Relaxed structures from a DFT study of an N vacancy near the interface of Al2O3 on GaN(0001)

They can include metastable forms and reference structures, such as a clean host or a free molecule. Learned potentials proposed many of the starting structures, and made any amorphous part.

A periodic cell (Al104Ga150H8N149O158, charge +1), relaxed in HSE06:
569
Lattice="11.037 11.47 0 -11.92 11.47 0 -0.3313 -0.3754 23.6772" pbc="T T T"
N -3.616 5.495 0.042
N 0.792 10.086 0.046
N -4.056 16.975 0.044
N 0.362 21.563 0.045
N 2.532 4.011 0.072
N -0.522 4.787 0.13
N -3.175 13.934 0.122
N 8.301 13.925 0.115
N 2.085 15.471 0.08
N -0.963 16.26 0.129
N 0.343 1.694 0.197
N 4.75 6.271 0.188
N -4.516 8.555 0.154
N 6.966 8.56 0.152
N -7.57 9.363 0.195
N 3.902 9.362 0.185
N -5.377 11.647 0.243
N 6.099 11.642 0.233
N -0.107 13.159 0.2
N 4.31 17.732 0.167
N 1.682 7.065 0.266
N -1.44 7.833 0.306
N -2.327 10.893 0.289
N 9.166 10.901 0.265
N 1.246 18.533 0.255
N -1.868 19.309 0.284
Ga -8.924 10.632 0.748
Ga 2.543 10.625 0.742
Ga -6.752 12.961 0.683
Ga 4.715 12.951 0.668
Ga -9.755 13.673 0.702
Ga 1.715 13.662 0.703
Ga -4.56 15.216 0.679
Ga 6.911 15.209 0.674
Ga 3.872 15.936 0.747
Ga -1.001 3.011 0.774
Ga 1.227 5.244 0.804
Ga -1.904 6.004 0.808
Ga -4.921 6.75 0.771
Ga 3.478 7.577 0.828
Ga 0.337 8.357 0.842
Ga -5.806 9.831 0.83
Ga 5.665 9.829 0.824
Ga -0.515 11.338 0.801
Ga 7.86 12.199 0.848
Ga -1.442 14.484 0.779
Ga -7.607 15.943 0.758
Ga 0.787 16.713 0.803
Ga -2.341 17.481 0.802
Ga -5.36 18.227 0.778
Ga 3.044 19.04 0.82
Ga -0.094 19.829 0.834
Ga -0.947 22.814 0.799
Ga -2.797 9.089 0.892
Ga 8.69 9.093 0.872
Ga -3.617 12.208 0.858
N 2.113 2.209 2.675
N -0.977 2.976 2.724
N 4.305 4.495 2.721
N 1.227 5.266 2.749
N -4.948 6.789 2.733
N 6.53 6.791 2.738
N -8.935 10.63 2.712
N 2.538 10.625 2.709
N -0.528 11.379 2.745
N 10.955 11.381 2.741
N -6.734 12.92 2.672
N 4.741 12.916 2.66
N 1.668 13.675 2.674
N -1.42 14.448 2.729
N -4.525 15.205 2.682
N 6.953 15.202 2.675
N 3.864 15.962 2.71
N 0.785 16.735 2.744
N -1.868 6.017 2.759
N 3.434 7.566 2.766
N 0.349 8.333 2.778
N -2.758 9.095 2.815
N 8.723 9.097 2.797
N -5.829 9.859 2.766
N 5.646 9.858 2.761
N -3.632 12.169 2.785
N 7.847 12.166 2.775
N -2.309 17.49 2.752
N 2.997 19.034 2.756
N -0.087 19.804 2.767
Ga -8.488 12.415 3.345
Ga 2.988 12.41 3.338
Ga -6.281 14.693 3.339
Ga 5.196 14.688 3.329
Ga 0.355 1.704 3.361
Ga 2.547 3.981 3.366
Ga -0.539 4.753 3.389
Ga -3.64 5.501 3.364
Ga 4.762 6.276 3.362
Ga 1.669 7.047 3.397
Ga -1.426 7.804 3.395
Ga -4.525 8.57 3.407
Ga 6.957 8.574 3.4
Ga -7.608 9.358 3.369
Ga 3.867 9.363 3.37
Ga 0.792 10.117 3.401
Ga -2.302 10.889 3.403
Ga 9.178 10.887 3.392
Ga -5.412 11.66 3.37
Ga 6.064 11.66 3.36
Ga -0.091 13.172 3.361
Ga -3.196 13.961 3.377
Ga 8.285 13.959 3.369
Ga 2.106 15.449 3.359
Ga -0.979 16.225 3.388
Ga -4.079 16.974 3.364
Ga 4.322 17.744 3.356
Ga 1.232 18.515 3.39
Ga -1.864 19.278 3.383
Ga 0.355 21.586 3.397
N 0.345 1.7 5.324
N 2.534 3.989 5.328
N -0.538 4.752 5.344
N -3.63 5.519 5.319
N 4.753 6.289 5.321
N -1.423 7.806 5.349
N 6.962 8.588 5.344
N -7.611 9.355 5.32
N 3.863 9.361 5.324
N 0.778 10.111 5.347
N 9.179 10.881 5.339
N -5.406 11.655 5.319
N 6.074 11.656 5.311
N -8.5 12.416 5.308
N 2.978 12.41 5.299
N -0.1 13.167 5.319
N -3.187 13.943 5.336
N 8.299 13.946 5.328
N -6.284 14.701 5.303
N 5.199 14.697 5.291
N 2.095 15.455 5.319
N -0.982 16.222 5.343
N -4.075 16.988 5.318
N 4.316 17.759 5.311
N 1.221 18.51 5.336
N -1.864 19.277 5.333
N 0.34 21.576 5.34
N 1.659 7.046 5.351
N -4.517 8.589 5.35
N -2.301 10.884 5.352
Ga 4.305 4.499 5.94
Ga 6.527 6.797 5.948
Ga 3.431 7.573 5.943
Ga 5.634 9.874 5.949
Ga -6.734 12.921 5.947
Ga 4.74 12.921 5.941
Ga 3.869 15.97 5.923
Ga 2.988 19.035 5.946
Ga -0.093 -0.083 5.976
Ga 2.1 2.21 5.984
Ga -0.973 2.972 5.986
Ga 1.216 5.261 5.988
Ga -1.868 6.02 5.979
Ga -4.952 6.796 5.952
Ga 0.335 8.329 5.979
Ga -2.741 9.094 5.975
Ga 8.742 9.09 5.966
Ga -5.846 9.873 5.958
Ga -8.932 10.63 5.957
Ga 2.539 10.636 5.966
Ga -0.537 11.392 5.992
Ga -3.639 12.154 5.969
Ga 7.845 12.156 5.95
Ga 1.657 13.674 5.971
Ga -1.416 14.436 5.981
Ga -4.521 15.211 5.959
Ga 6.96 15.21 5.95
Ga 0.78 16.731 5.987
Ga -2.313 17.496 5.966
Ga -0.101 19.785 5.971
N -0.086 -0.098 7.932
N -4.072 3.743 7.901
N 4.289 4.511 7.894
N -1.864 6.012 7.936
N -4.942 6.816 7.898
N 6.528 6.814 7.897
N -8.059 7.57 7.896
N 3.42 7.582 7.905
N 0.338 8.322 7.944
N -2.722 9.093 7.927
N 8.754 9.085 7.918
N -5.848 9.888 7.906
N 5.628 9.886 7.897
N -8.94 10.631 7.902
N 2.523 10.636 7.916
N -0.526 11.38 7.949
N -3.64 12.141 7.926
N 7.849 12.147 7.903
N -6.745 12.926 7.896
N 4.727 12.923 7.889
N 1.645 13.673 7.933
N -1.411 14.425 7.944
N -4.523 15.212 7.914
N 3.863 15.982 7.868
N -2.323 17.493 7.92
N -0.103 19.771 7.921
N 2.088 2.221 7.958
N -0.96 2.97 7.955
N 1.206 5.278 7.969
N 0.767 16.73 7.96
Ga -2.746 2.459 8.532
Ga -6.716 6.298 8.487
Ga 4.758 6.299 8.481
Ga 1.667 7.064 8.504
Ga -4.51 8.62 8.517
Ga 6.967 8.618 8.507
Ga -7.613 9.358 8.522
Ga 3.858 9.382 8.521
Ga 6.069 11.68 8.538
Ga -3.192 13.925 8.541
Ga -6.302 14.705 8.514
Ga 5.184 14.707 8.498
Ga 2.121 15.45 8.54
Ga 0.331 1.664 8.608
Ga 2.538 4.012 8.588
Ga -0.556 4.758 8.64
Ga -3.639 5.53 8.556
Ga -1.426 7.79 8.577
Ga -10.687 10.074 8.557
Ga 0.782 10.096 8.603
Ga -2.294 10.883 8.579
Ga 9.179 10.875 8.556
Ga -5.42 11.675 8.57
Ga -8.496 12.404 8.553
Ga 2.973 12.409 8.575
Ga -0.101 13.144 8.629
Ga -1.023 16.221 8.579
Ga -4.086 17.001 8.556
Ga 1.228 18.525 8.574
Ga -1.858 19.26 8.582
N -6.702 6.315 10.412
N 4.742 6.323 10.409
N 6.963 8.663 10.442
N 5.179 14.725 10.426
N -2.744 2.46 10.47
N -3.668 5.536 10.517
O 1.711 7.118 10.5
N -1.407 7.75 10.525
N -4.501 8.674 10.451
N -7.62 9.362 10.46
N 3.84 9.399 10.462
N -10.661 10.001 10.497
N -2.272 10.888 10.526
N 9.19 10.87 10.505
N -5.46 11.731 10.534
N 6.05 11.726 10.483
N -8.522 12.398 10.51
N 2.95 12.402 10.53
N -3.193 13.93 10.478
N -6.317 14.725 10.454
N 2.147 15.445 10.501
N -4.128 17.008 10.523
N -1.857 19.229 10.543
N 0.321 1.608 10.615
N 2.54 4.035 10.564
N -0.569 4.748 10.631
N 0.797 10.025 10.567
N -0.105 13.108 10.629
N -1.059 16.218 10.559
N 1.245 18.499 10.562
Ga -4.098 3.723 11.037
Ga -4.542 15.19 11.046
Ga 0.772 16.686 11.006
Ga 2.102 2.212 11.094
Ga -1.016 2.922 11.14
Ga 4.347 4.561 11.081
Ga -4.973 6.873 11.068
Ga 6.487 6.872 11.057
Ga -7.997 7.579 11.08
Ga 3.528 7.634 11.074
Ga -2.719 9.11 11.089
Ga 8.748 9.097 11.085
Ga -5.862 9.923 11.086
Ga 5.626 9.944 11.053
Ga -8.939 10.596 11.132
Ga 4.706 12.987 11.146
Ga -1.457 14.401 11.143
Ga 3.923 16.024 11.067
Ga 2.526 10.631 11.207
Ga -3.649 12.147 11.175
Ga 7.836 12.148 11.163
Ga -6.81 13.001 11.186
Ga 1.674 13.686 11.204
Ga -0.962 22.675 11.208
Ga -1.948 6.022 11.278
Ga 0.286 8.293 11.267
Ga -0.524 11.277 11.303
Ga -2.398 17.496 11.27
Ga -0.107 19.719 11.264
Ga 1.197 5.196 11.435
H -3.605 12.109 12.714
H 7.88 12.105 12.709
O -4.913 7.392 12.83
O 6.501 7.383 12.828
O 0.665 16.462 12.837
O -7.616 7.491 12.885
O 3.842 7.559 12.876
O -2.418 8.953 12.909
O -6.209 9.996 12.895
O 5.307 10.051 12.86
O 4.382 13.326 12.94
O -4.622 14.815 12.868
O 6.854 14.824 12.854
O 4.292 16.208 12.924
O -7.12 16.277 12.914
O -2.926 20.385 12.919
O -0.659 21.866 12.917
O 1.904 2.374 12.952
O -8.941 10.791 13.013
O -7.269 13.504 12.994
O 1.403 13.909 13.05
O -1.109 2.849 13.088
O -2.461 6.148 13.116
O 0.229 7.848 13.104
O -0.261 10.679 13.087
O 2.531 10.829 13.085
O -1.534 14.462 13.081
O -2.931 17.593 13.134
O -0.233 19.249 13.173
Al -3.862 19.097 13.646
Al 0.885 6.277 13.712
Al -3.359 7.678 13.668
Al 5.142 14.736 13.739
Al -6.207 8.379 13.808
Al 5.261 8.457 13.804
Al -6.284 14.824 13.766
Al 0.067 15.026 13.786
Al 0.433 2.468 13.929
Al -2.804 2.905 13.898
Al 4.052 6.105 13.87
Al 4.14 10.998 13.932
Al -3.204 14.364 13.895
Al 3.581 17.527 13.913
Al 0.404 17.797 13.944
Al -7.39 10.873 14.001
Al -1.42 20.561 14.031
Al -0.926 9.169 14.081
Al -10.399 10.995 14.104
Al 1.112 11.055 14.317
Al -8.806 13.748 14.303
O 0.212 0.81 14.48
Al 2.378 13.83 14.55
O 2.431 6.087 14.651
O -3.249 12.793 14.749
O -0.237 5.392 14.783
O -4.545 8.628 14.848
O 6.954 8.614 14.84
O 8.214 12.828 14.826
O -0.737 16.68 14.826
O 1.987 17.644 14.776
Al -2.072 5.767 14.867
Al -2.581 17.213 14.909
O -6.396 6.844 15.048
O -7.268 9.392 14.995
O 4.276 9.504 14.963
O -6.365 11.939 14.985
O 5.103 11.982 15.032
O -7.742 15.037 15.001
O 3.687 14.995 15.007
O -2.477 4.061 15.135
O 5.023 6.904 15.08
O -1.898 7.655 15.09
O -8.803 12.107 15.117
O -2.253 19.098 15.099
O 0.67 9.529 15.215
O -2.057 10.239 15.197
O 9.457 10.257 15.197
O -0.005 12.201 15.187
O 2.637 12.172 15.207
O -5.227 14.436 15.218
O 6.251 14.462 15.202
O -2.949 15.499 15.176
O 1.481 2.857 15.327
Al 9.71 11.981 15.305
O 0.247 21.177 15.259
Al -1.766 11.949 15.365
O 0.897 14.576 15.365
Al -4.878 12.629 15.584
Al 6.581 12.66 15.612
O -4.42 17.419 15.623
O -3.932 5.965 15.687
Al -3.534 9.64 15.922
Al 7.976 9.625 15.913
Al -4.996 7.322 16.121
Al 6.491 7.331 16.119
Al -3.988 4.248 16.264
Al -4.453 15.694 16.289
Al 2.525 6.533 16.379
O 7.238 11.06 16.525
Al -7.394 12.294 16.502
Al 4.077 12.315 16.517
Al 1.959 17.935 16.528
Al -0.06 5.282 16.56
Al 4.123 9.21 16.649
O -4.217 11.099 16.55
Al 0.181 13.4 16.642
Al -0.63 16.493 16.629
O -0.86 1.562 16.686
Al -7.435 9.135 16.686
Al -7.594 15.412 16.724
Al 3.92 15.411 16.73
O 0.818 6.774 16.793
O 2.7 8.227 16.769
Al 0.941 8.82 16.834
O -1.588 12.884 16.837
Al 0.836 2.248 16.857
O -8.937 8.206 16.85
O -2.212 17.29 16.939
O 0.297 17.891 16.936
Al 0.545 20.629 16.898
O -1.684 5.854 16.952
Al -1.939 7.62 17.035
Al -2.279 19.076 17.031
O -3.568 8.296 17.09
O -3.927 19.741 17.058
O -5.768 12.898 17.197
O 5.746 12.921 17.225
O -8.117 13.815 17.302
O 3.387 13.822 17.295
O 3.189 5.215 17.354
O -6.184 8.024 17.35
O 5.37 8.097 17.355
O -0.774 8.888 17.423
O -6.009 15.981 17.357
O 5.504 15.963 17.365
O 2.809 16.669 17.413
O -1.132 20.378 17.435
O 0.245 3.811 17.499
O -7.496 10.742 17.464
O 4.024 10.774 17.49
O -0.487 14.985 17.51
O -2.897 3.806 17.713
O -3.411 15.285 17.769
Al -1.87 2.421 17.903
Al 6.723 11.798 18.05
Al -2.332 13.932 18.016
Al -4.758 11.837 18.074
O 1.092 12.839 18.107
O -10.352 12.929 18.25
O 1.516 9.758 18.425
O -9.907 9.881 18.486
O 8.167 12.588 18.583
Al -2.395 5.339 18.692
O -3.412 12.661 18.75
Al -2.858 16.825 18.693
O -1.822 7.182 19.005
Al -8.569 13.797 19.032
Al 2.836 13.768 18.972
O -2.209 18.686 18.98
Al -6.406 7.666 19.072
Al 5.072 7.694 19.058
Al -1.185 9.346 19.09
Al -1.62 20.789 19.117
O -5.553 10.79 19.246
Al 1.112 11.388 19.154
Al -6.023 16.116 19.185
Al 5.453 16.09 19.193
O 5.946 10.804 19.271
O -0.621 11.042 19.292
Al -10.348 11.454 19.264
O 1.682 15.138 19.341
O -1.042 22.515 19.294
O -0.87 2.237 19.371
Al 0.34 3.545 19.419
O 2.18 3.703 19.402
Al 2.921 5.357 19.365
O -6.821 5.999 19.423
O 4.641 6.018 19.371
O 1.632 6.641 19.439
O -7.729 8.809 19.419
O 3.744 8.816 19.437
O -2.78 10.127 19.378
O 8.714 10.12 19.375
Al -7.363 10.641 19.37
Al 4.12 10.65 19.383
Al -0.138 14.941 19.395
O -1.21 16.431 19.431
Al 2.498 16.772 19.376
O -0.787 4.963 19.499
O -1.355 13.669 19.512
O 1.251 18.109 19.467
Al 1.923 8.443 19.647
O 2.949 12.043 19.595
O -8.482 12.062 19.629
O -3.93 5.158 19.688
Al -2.053 11.981 19.686
Al 9.46 11.998 19.657
O -7.073 14.741 19.681
O 4.354 14.738 19.672
O -4.385 16.681 19.7
Al 1.51 19.912 19.651
Al -0.242 6.684 19.844
Al -0.626 18.131 19.798
O -4.984 8.096 19.941
O 6.494 8.102 19.946
Al -4.351 9.68 19.868
Al 7.142 9.678 19.873
O 0.078 8.502 20.09
O -0.315 19.97 20.067
O 1.145 11.151 21.119
O -10.322 11.193 21.154
O 0.537 3.631 21.316
O 3.051 5.17 21.307
O -7.484 10.607 21.339
O 3.983 10.616 21.332
O 6.298 13.567 21.329
O 0.095 15.108 21.313
O 2.615 16.587 21.3
O -2.597 12.104 21.419
O 8.891 12.129 21.372
O -5.177 13.573 21.364
O 2.027 8.629 21.468
O -9.435 8.653 21.471
O 2.952 13.739 21.539
O -8.502 13.764 21.54
Al 4.796 14.408 21.548
O 5.371 16.237 21.528
O -6.114 16.262 21.538
O -1.137 17.791 21.543
O -2.51 3.852 21.591
Al -3.874 5.123 21.645
O -0.705 6.329 21.583
O -4.233 9.752 21.638
O 7.268 9.756 21.638
Al -6.661 14.428 21.573
O -2.954 15.338 21.588
O -3.464 6.913 21.726
O -6.65 7.634 21.744
O 4.833 7.642 21.748
Al -8.725 11.925 21.69
Al 2.71 11.91 21.67
Al -4.315 16.608 21.654
O -3.893 18.397 21.725
O -1.867 20.743 21.738
O -1.454 9.264 21.772
Al 0.468 9.581 21.773
Al 0.051 21.062 21.782
Al 2.251 3.662 21.852
Al -0.874 4.53 21.926
Al -4.849 8.066 21.892
Al 6.635 8.073 21.895
Al -3.564 13.612 21.912
Al 7.9 13.615 21.914
Al 1.794 15.104 21.868
Al -1.31 15.998 21.926
Al 4.481 5.905 22.01
Al -7.81 8.995 22.02
Al 3.653 8.994 22.003
Al 4.042 17.356 21.982
Al -2.716 10.48 22.146
Al 8.787 10.493 22.121
Al -2.283 19.002 22.136
Al -1.865 7.533 22.16
H -0.007 1.301 22.855
H 1.349 6.72 22.925
H -5.672 11.24 22.901
H 5.802 11.232 22.892
H -0.466 12.764 22.858
H 0.911 18.182 22.915
N 2.646 11.978 23.65
N 4.818 14.332 23.645
N -8.817 11.989 23.657
N -6.656 14.344 23.66
